Relaxed structures: I4/mmm Sr4P2O(001) on P3221 SiO2(01-11)

3 cells of Sr4P2O(001) on 2 of SiO2(01-11), with [010] along [2-1-10]; the film is strained by +1.6% and −4.9% in the plane and +1.1% along its normal. The learned potential PET-MAD placed the film on the substrate, for up to three pairs of terminations. DFT then relaxed up to 6 Å on each side of the interface, with the rest of the substrate held and the rest of the film rigid, and the same atoms of each slab alone.

The interface (81 O, 18 P, 36 Si and 36 Sr atoms), relaxed in r2SCAN+rVV10:
171
Lattice="4.874 0 0 0 13.6808 0 0 0 56" pbc="T T F"
O 3.545 5.478 6.74
O 1.108 12.318 6.74
O 1.809 3.472 7.539
O 4.245 10.313 7.539
Si 2.731 4.816 7.854
Si 0.294 11.656 7.854
O 4.761 1.616 8.004
O 2.324 8.456 8.004
Si 1.31 2.265 8.424
Si 3.747 9.106 8.424
O 2.303 0.99 8.553
O 1.646 5.864 8.643
O 4.74 7.83 8.553
O 4.083 12.705 8.643
Si 3.807 0.562 8.709
Si 1.37 7.403 8.709
O 3.58 4.306 9.212
O 1.143 11.146 9.212
O 1.1 2.708 9.985
O 3.537 9.549 9.985
O 4.152 0.84 10.655
Si 3.594 4.703 10.743
O 1.715 7.68 10.655
Si 1.157 11.543 10.743
O 4.586 5.973 11.027
O 2.149 12.813 11.027
Si 0.173 2.236 11.177
Si 2.61 9.077 11.177
O 2.179 5.136 11.378
O 4.616 11.976 11.378
O 4.017 3.386 11.606
Si 1.16 6.329 11.597
O 1.58 10.226 11.606
Si 3.597 13.17 11.597
O 1.107 1.922 12.432
O 3.544 8.762 12.432
O 1.107 6.646 13.173
O 3.544 13.487 13.173
Si 1.132 2.183 14.028
Si 3.569 9.024 14.028
O 4.112 5.115 14.176
O 1.675 11.955 14.176
O 2.092 3.444 14.348
O 4.529 10.285 14.348
Si 0.173 6.402 14.463
Si 2.61 13.242 14.463
O 4.529 2.519 14.578
O 2.092 9.36 14.578
O 1.675 0.849 14.751
O 4.112 7.689 14.751
Si 3.569 3.78 14.899
Si 1.132 10.621 14.899
O 1.107 6.158 15.754
O 3.544 12.998 15.754
O 3.544 4.042 16.494
O 1.107 10.882 16.494
Si 1.132 6.419 17.349
Si 3.569 13.259 17.349
O 1.675 2.51 17.498
O 4.112 9.351 17.498
O 4.529 0.84 17.67
O 2.092 7.68 17.67
Si 2.61 3.797 17.785
Si 0.173 10.638 17.785
O 4.529 6.755 17.9
O 2.092 13.595 17.9
O 1.675 5.085 18.072
O 4.112 11.925 18.072
Si 1.132 1.176 18.221
Si 3.569 8.016 18.221
O 3.544 3.553 19.076
O 1.107 10.393 19.076
O 1.107 1.437 19.816
O 3.544 8.277 19.816
Si 3.557 3.889 20.648
Si 1.196 10.698 20.663
O 4.515 5.172 20.867
O 4.138 13.672 20.904
O 2.151 11.963 21.027
Si 0.184 1.299 21.115
O 1.695 6.789 21.07
O 2.076 4.194 21.195
Si 2.668 8.078 21.178
O 4.578 11.036 21.162
O 4.131 2.587 21.409
O 1.74 9.38 21.401
Si 1.069 5.398 21.595
Si 3.645 12.284 21.561
O 1.218 1.199 22.348
O 3.6 7.922 22.492
O 0.821 5.318 23.173
O 3.773 12.483 23.16
Si 1.315 1.31 23.932
Si 3.749 8.133 24.093
O 1.929 11.005 24.262
O 4.789 9.338 24.363
O 2.313 2.457 24.47
Si 2.872 12.304 24.483
O 1.802 13.559 24.493
O 4.758 1.499 24.666
Si 0.264 5.373 24.692
O 4.238 6.751 24.784
O 2.329 8.493 24.831
O 4.25 4.043 25.071
Si 1.291 9.788 25.133
Si 3.687 2.547 25.37
O 1.448 5.406 25.733
O 3.619 12.399 25.878
Sr 0.824 13.497 26.727
Sr 1.699 7.309 27.031
P 1.045 10.206 27.266
P 3.481 1.861 27.488
Sr 1.142 3.902 27.537
Sr 3.406 11.887 28.164
P 3.865 5.941 28.473
O 1.212 12.747 29.122
Sr 1.286 1.106 30.292
O 1.261 3.497 30.268
Sr 3.701 3.616 30.338
Sr 3.735 8.187 30.384
Sr 1.178 10.667 30.436
Sr 1.305 5.938 30.461
O 1.301 8.333 30.709
P 3.711 1.37 32.537
P 3.711 5.93 32.537
P 3.711 10.49 32.537
Sr 1.275 3.65 33.168
Sr 1.275 8.21 33.168
Sr 1.275 12.77 33.168
Sr 3.711 1.369 35.579
Sr 3.711 5.93 35.579
Sr 3.711 10.49 35.579
P 1.274 3.651 36.211
P 1.274 8.211 36.211
P 1.274 12.771 36.211
Sr 1.275 1.37 38.403
O 3.712 1.37 38.403
Sr 3.712 3.65 38.402
Sr 1.275 5.93 38.403
O 3.712 5.93 38.403
Sr 3.712 8.21 38.402
Sr 1.275 10.491 38.403
O 3.712 10.49 38.403
Sr 3.712 12.77 38.402
P 1.274 3.65 40.594
P 1.274 8.21 40.594
P 1.274 12.771 40.594
Sr 3.712 1.37 41.226
Sr 3.712 5.93 41.226
Sr 3.712 10.49 41.226
Sr 1.274 3.65 43.637
Sr 1.274 8.21 43.637
Sr 1.274 12.77 43.637
P 3.711 1.371 44.269
P 3.711 5.931 44.269
P 3.711 10.491 44.269
Sr 1.274 1.37 46.451
Sr 1.274 5.93 46.451
Sr 1.274 10.49 46.451
Sr 3.713 3.651 46.609
Sr 3.713 8.211 46.609
Sr 3.713 12.771 46.609
O 1.277 3.649 46.729
O 1.277 8.209 46.729
O 1.277 12.769 46.729
P 3.708 1.367 48.705
P 3.708 5.928 48.705
P 3.708 10.488 48.705
Sr 1.277 3.658 49.282
Sr 1.277 8.219 49.282
Sr 1.277 12.779 49.282

The strained slab of I4/mmm Sr4P2O(001) alone (9 O, 18 P and 36 Sr atoms), relaxed in r2SCAN+rVV10:
63
Lattice="4.874 0 0 0 13.6808 0 0 0 35.84" pbc="T T F"
Sr 1.264 3.675 7.074
Sr 1.266 8.237 7.074
Sr 1.265 12.796 7.074
P 3.7 1.393 7.633
P 3.699 5.953 7.634
P 3.7 10.513 7.633
O 1.264 3.673 9.587
O 1.264 8.234 9.587
O 1.264 12.794 9.585
Sr 3.7 3.673 9.722
Sr 3.701 8.233 9.722
Sr 3.701 12.794 9.72
Sr 1.263 1.393 9.876
Sr 1.262 5.954 9.874
Sr 1.262 10.514 9.875
P 3.701 1.394 12.054
P 3.701 5.954 12.054
P 3.701 10.514 12.054
Sr 1.265 3.673 12.686
Sr 1.265 8.234 12.686
Sr 1.265 12.794 12.686
Sr 3.701 1.393 15.097
Sr 3.701 5.954 15.097
Sr 3.701 10.514 15.097
P 1.264 3.675 15.729
P 1.264 8.235 15.729
P 1.264 12.795 15.729
Sr 1.265 1.394 17.921
O 3.702 1.393 17.92
Sr 3.702 3.674 17.92
Sr 1.265 5.954 17.921
O 3.702 5.954 17.92
Sr 3.702 8.234 17.92
Sr 1.265 10.514 17.921
O 3.702 10.514 17.92
Sr 3.702 12.794 17.92
P 1.264 3.674 20.112
P 1.264 8.234 20.112
P 1.264 12.794 20.112
Sr 3.702 1.393 20.744
Sr 3.702 5.954 20.744
Sr 3.702 10.514 20.744
Sr 1.264 3.673 23.154
Sr 1.264 8.234 23.154
Sr 1.264 12.794 23.154
P 3.701 1.394 23.787
P 3.701 5.955 23.787
P 3.701 10.515 23.787
Sr 1.264 1.394 25.969
Sr 1.264 5.954 25.969
Sr 1.264 10.514 25.969
Sr 3.703 3.674 26.127
Sr 3.703 8.235 26.127
Sr 3.703 12.795 26.127
O 1.267 3.673 26.247
O 1.267 8.233 26.247
O 1.267 12.793 26.247
P 3.698 1.391 28.222
P 3.698 5.951 28.222
P 3.698 10.512 28.222
Sr 1.267 3.682 28.8
Sr 1.267 8.242 28.8
Sr 1.267 12.803 28.8
